Relaxed point defects in Ti2NbC2 (C2/c)

Each is one defect in a periodic cell, named by the atoms that it adds and removes. Nearby atoms may have rearranged, and its site needn't be the most stable one. Unless it was free, the lattice is the bulk crystal's, which may come from another functional.

F in place of one C atom (C31FNb16Ti32), relaxed in PBEsol:
80
Lattice="-10.6145 0 0.0077 3.4439 0 -10.0639 3.5853 -9.1742 5.0281" pbc="T T T"
Ti -2.297 -2.281 -8.801
Nb 0.35 -0.653 -8.814
Nb -4.88 -0.787 -8.718
C -1.373 -3.793 -7.556
C 3.93 -3.799 -7.557
C -6.734 -0.785 -7.547
C -1.416 -0.794 -7.529
Ti -0.504 -5.226 -6.286
Ti 4.805 -5.21 -6.294
Nb -3.143 -3.928 -6.274
Nb 2.151 -3.937 -6.292
Ti -5.799 -2.299 -6.296
Ti -0.513 -2.31 -6.277
Ti -3.173 -0.627 -6.303
Ti 2.155 -0.64 -6.273
F -2.361 -8.36 -5.023
C 3.026 -8.376 -5.021
C -2.236 -5.441 -5.045
C 3.074 -5.372 -5.042
C -4.935 -3.791 -5.022
C 0.373 -3.792 -5.02
C -4.887 -0.788 -5.028
C 0.414 -0.791 -5.043
Ti 1.287 -8.542 -3.776
Ti 3.93 -6.864 -3.766
Nb -4.009 -5.232 -3.775
Nb 1.296 -5.221 -3.774
Ti -6.665 -3.947 -3.77
Ti -1.37 -3.941 -3.787
Ti -4.005 -2.285 -3.776
Ti 1.287 -2.279 -3.766
Nb -6.68 -0.651 -3.781
Nb -1.358 -0.638 -3.757
Ti -4.089 -8.556 -3.706
Ti -1.285 -6.806 -3.713
C -0.446 -8.37 -2.532
C 4.854 -8.392 -2.517
C -5.792 -5.381 -2.505
C -0.48 -5.365 -2.494
C -3.09 -3.791 -2.521
C 2.218 -3.795 -2.526
C -8.454 -0.79 -2.49
C -3.148 -0.788 -2.508
Nb -2.225 -8.525 -1.265
Nb 3.081 -8.54 -1.26
Ti 0.437 -6.894 -1.257
Ti -2.222 -5.211 -1.254
Ti 3.086 -5.217 -1.263
Nb -4.875 -3.937 -1.258
Nb 0.433 -3.939 -1.258
Ti -7.534 -2.305 -1.252
Ti -2.212 -2.3 -1.258
Ti 0.395 -0.726 -1.316
Ti -4.889 -6.888 -1.241
Ti -4.86 -0.64 -1.244
C -4.007 -8.377 0.01
C 1.299 -8.39 0.01
C -3.956 -5.373 -0.007
C 1.352 -5.382 -0.012
C -6.655 -3.799 0.007
C -1.352 -3.796 0.012
C -6.604 -0.798 -0.009
C -1.283 -0.78 -0.001
Ti -3.079 -6.863 1.25
Ti 2.223 -6.871 1.249
Ti -5.736 -8.539 1.265
Ti -0.441 -8.548 1.263
Nb -5.736 -5.221 1.258
Nb -0.431 -5.231 1.257
Ti -8.391 -3.95 1.26
Ti -3.083 -3.949 1.262
Ti -0.424 -2.281 1.251
C -2.174 -8.394 2.52
C 3.15 -8.37 2.51
C -7.531 -5.358 2.512
C -2.211 -5.383 2.527
Nb -3.876 -8.55 3.743
Ti -6.64 -6.821 3.677
Nb 1.365 -8.523 3.776
Ti -1.278 -6.886 3.776
